Relaxed structures from a DFT study of a free-standing (112) film of 8 cation layers cut from tetragonal (P42/nmc) HfO2; indexed on a 3.6 × 3.6 × 5.2 Å cell, with 3 H2O taken up on each face per 36 Å² cell

They can include metastable forms, forms that only their symmetry keeps from distorting, and reference structures, such as a clean host or a free molecule. Many lattices were held, and may come from another functional. Learned potentials proposed many of the starting structures, and made any amorphous part.

A film (12 H, 16 Hf and 38 O atoms), relaxed in r2SCAN+rVV10:
66
Lattice="5.0421 0 0 0 7.2123 0 0 0 31.8" pbc="T T F"
H 1.822 3.922 7.032
O 0.011 6.266 7.023
H 4.347 6.948 7.003
H 0.839 6.745 7.174
H 2.691 1.473 7.427
O 2.855 0.558 7.715
O 2.145 3.413 7.779
H 4.438 5.76 8.45
H 0.531 1.772 8.595
O 3.875 5.646 9.279
O 0.66 1.206 9.365
Hf 2.554 0.25 9.685
Hf 2.474 4.014 9.66
O 1.404 5.79 9.682
O 3.263 2.19 10.138
O 0.722 3.638 10.647
Hf 0.049 5.636 11.192
Hf 5.012 1.897 11.318
O 3.796 0.051 11.438
O 1.274 0.287 11.556
O 3.325 4.522 11.55
O 3.788 2.208 12.974
O 0.78 5.102 13
O 1.267 2.377 13.108
Hf 2.526 0.526 13.221
Hf 2.562 4.018 13.363
O 3.271 5.96 13.861
O 0.729 0.23 14.311
Hf 0.03 2.161 14.821
Hf 0.034 5.651 14.941
O 3.818 3.833 15.075
O 3.238 1.119 15.158
O 1.298 3.963 15.201
O 0.717 1.619 16.643
O 3.818 5.987 16.599
O 1.297 6.117 16.727
Hf 2.554 4.3 16.859
Hf 2.551 0.576 16.98
O 3.249 2.507 17.489
O 0.75 3.99 17.941
Hf 0.04 5.932 18.438
Hf 0.005 2.212 18.579
O 3.787 0.361 18.693
O 1.266 0.53 18.825
O 3.3 4.848 18.8
O 3.792 2.451 20.244
O 0.802 5.429 20.251
O 1.273 2.688 20.363
Hf 2.489 0.842 20.483
Hf 2.569 4.315 20.609
O 3.24 6.312 21.156
O 0.739 0.549 21.661
Hf 0.03 2.488 22.115
O 3.922 4.16 22.119
Hf 4.993 5.937 22.14
O 3.177 1.532 22.435
O 1.351 4.303 22.521
H 3.046 0.968 23.206
H 1.914 4.19 23.35
O 4.671 6.538 24.022
O 0.332 2.178 24.085
H 0.169 1.263 24.371
H 3.356 3.206 24.628
H 1.821 3.001 24.797
O 2.527 3.684 24.778
H 4.354 6.028 24.772

A film (12 H, 16 Hf and 38 O atoms), relaxed in r2SCAN+rVV10:
66
Lattice="5.0421 0 0 0 7.2123 0 0 0 33.8" pbc="T T F"
H 4.768 5.767 6.978
O 4.981 6.251 7.781
H 1.96 0.074 8.005
H 4.146 6.773 7.975
H 1.105 4.473 8.402
O 2.739 0.202 8.562
O 1.555 3.749 8.852
H 0.594 1.967 9.433
H 4.409 5.585 9.489
O 0.663 1.394 10.212
O 3.861 5.536 10.293
Hf 2.419 0.313 10.551
Hf 2.388 4.062 10.632
O 3.281 2.236 10.759
O 1.349 5.85 10.856
O 0.985 3.657 12.031
Hf 4.8 2.059 12.137
O 3.706 0.097 12.168
Hf 5.025 5.706 12.37
O 1.192 0.6 12.523
O 3.597 4.186 12.493
O 1.327 5.584 13.902
O 3.9 1.983 13.97
Hf 2.505 0.402 14.113
Hf 2.598 4.013 14.283
O 3.838 5.997 14.362
O 1.462 2.346 14.462
O 1.304 0.193 15.779
O 3.935 3.872 15.8
Hf 0.059 2.192 15.905
Hf 5.028 5.84 16.035
O 3.82 0.616 16.176
O 1.377 4.293 16.165
O 1.133 2.039 17.636
O 3.731 5.717 17.625
Hf 2.524 0.492 17.767
Hf 2.451 4.14 17.896
O 3.617 2.459 18.003
O 1.205 6.139 18.021
O 1.048 3.986 19.338
O 3.715 0.335 19.44
Hf 4.955 2.319 19.518
Hf 0.005 5.93 19.688
O 3.652 4.349 19.831
O 1.184 0.748 19.9
O 3.956 2.146 21.309
O 1.318 5.731 21.279
Hf 2.528 0.626 21.431
O 3.847 6.235 21.634
Hf 2.754 4.273 21.665
O 1.526 2.675 21.769
O 1.163 0.482 22.945
O 4.273 4.096 23.042
Hf 0.123 2.27 23.17
Hf 0.092 6.019 23.249
O 3.693 0.796 23.509
O 1.849 4.938 23.589
H 3.146 0.746 24.313
H 1.918 4.366 24.369
O 0.954 2.584 24.95
O 4.816 6.128 25.24
H 1.403 1.86 25.401
H 0.554 6.257 25.795
H 3.411 6.77 25.826
O 2.576 0.08 26.019
H 2.788 0.565 26.822

A film (12 H, 16 Hf and 38 O atoms), relaxed in r2SCAN+rVV10:
66
Lattice="5.0421 0 0 0 7.2123 0 0 0 35.3" pbc="T T F"
H 2.889 2.308 6.978
O 2.112 2.14 7.517
H 2.37 1.4 8.123
H 1.851 3.334 8.714
H 2.607 6.591 8.861
O 2.676 0.234 9.296
O 1.723 3.885 9.519
H 0.352 1.753 10.131
H 4.46 5.587 10.3
O 0.611 1.383 10.981
O 3.826 5.577 11.026
Hf 2.387 0.322 11.291
Hf 2.349 4.076 11.344
O 3.24 2.234 11.501
O 1.313 5.868 11.597
O 0.901 3.674 12.708
O 3.654 0.097 12.926
Hf 4.755 2.067 12.887
Hf 4.984 5.708 13.114
O 3.531 4.203 13.225
O 1.142 0.605 13.28
O 3.845 2.005 14.719
O 1.266 5.568 14.656
Hf 2.471 0.42 14.851
Hf 2.577 4.022 15.04
O 3.787 5.999 15.115
O 1.404 2.373 15.184
O 1.285 0.209 16.522
O 3.92 3.882 16.551
Hf 0.041 2.198 16.665
Hf 5.017 5.852 16.762
O 3.808 0.623 16.922
O 1.368 4.306 16.922
O 1.146 2.051 18.374
O 3.749 5.727 18.376
Hf 2.535 0.501 18.533
Hf 2.468 4.154 18.633
O 3.637 2.472 18.739
O 1.229 6.143 18.777
O 1.108 3.979 20.116
O 3.767 0.355 20.179
Hf 4.974 2.331 20.256
Hf 0.038 5.933 20.444
O 1.246 0.788 20.638
O 3.708 4.345 20.577
O 1.367 5.752 22.015
O 4.022 2.148 22.07
Hf 2.566 0.645 22.183
Hf 2.794 4.288 22.408
O 3.897 6.256 22.368
O 1.61 2.678 22.592
O 1.195 0.485 23.7
O 4.31 4.119 23.792
Hf 0.159 2.277 23.952
Hf 0.12 6.031 24.004
O 3.724 0.776 24.269
O 1.897 4.973 24.315
H 3.09 0.764 24.996
H 2.153 4.599 25.164
O 0.783 2.472 25.777
O 4.863 6.115 25.998
H 4.93 6.97 26.436
H 0.651 3.021 26.583
H 0.126 4.952 27.174
O 0.385 4.214 27.782
H 4.65 4.046 28.322

A film (12 H, 16 Hf and 38 O atoms), relaxed in r2SCAN+rVV10:
66
Lattice="5.0421 0 0 0 7.2123 0 0 0 31.7" pbc="T T F"
H 2.329 3.964 6.982
H 3.452 6.991 7.105
H 1.532 6.027 7.647
O 2.024 4.429 7.763
O 1.343 7.004 7.762
H 0.319 7.092 7.82
O 3.89 7.098 7.953
H 0.488 2.169 8.527
H 4.377 5.468 8.641
O 1.158 2.097 9.218
O 4.397 4.786 9.339
Hf 2.546 0.401 9.521
O 3.619 2.197 9.611
Hf 2.486 3.885 9.685
O 1.846 5.802 10.187
O 4.318 0.037 10.603
Hf 4.97 2.011 11.153
Hf 0.006 5.507 11.277
O 1.752 0.944 11.449
O 1.229 3.655 11.398
O 3.759 3.865 11.534
O 1.231 5.829 12.933
O 4.269 1.475 12.958
O 3.752 5.977 13.056
Hf 2.491 4.137 13.179
Hf 2.461 0.416 13.29
O 1.76 2.347 13.804
O 4.294 3.833 14.265
Hf 4.991 5.77 14.77
Hf 4.993 2.042 14.899
O 1.209 0.227 15.02
O 3.726 0.354 15.146
O 1.778 4.717 15.109
O 1.205 2.375 16.555
O 4.299 5.224 16.591
O 3.73 2.502 16.678
Hf 2.472 0.687 16.8
Hf 2.471 4.171 16.93
O 1.772 6.109 17.433
O 4.282 0.382 17.893
Hf 4.982 2.313 18.41
Hf 5.012 5.804 18.521
O 1.231 3.965 18.643
O 1.749 1.254 18.742
O 3.752 4.113 18.767
O 1.237 6.077 20.167
O 4.274 1.784 20.251
O 3.75 6.287 20.3
Hf 2.527 4.435 20.422
Hf 2.449 0.719 20.546
O 1.797 2.693 21.095
O 4.366 4.139 21.511
Hf 5.007 6.057 22.014
O 1.098 0.533 22.088
Hf 0.025 2.329 22.179
O 1.877 5.157 22.361
O 3.679 0.632 22.483
H 1.857 4.474 23.057
H 3.008 0.561 23.174
O 1.37 2.845 23.745
H 2.841 2.852 23.879
O 3.865 2.94 23.938
O 4.551 5.512 23.937
H 4.055 3.917 24.052
H 0.931 2.953 24.593
H 4.863 5.973 24.718
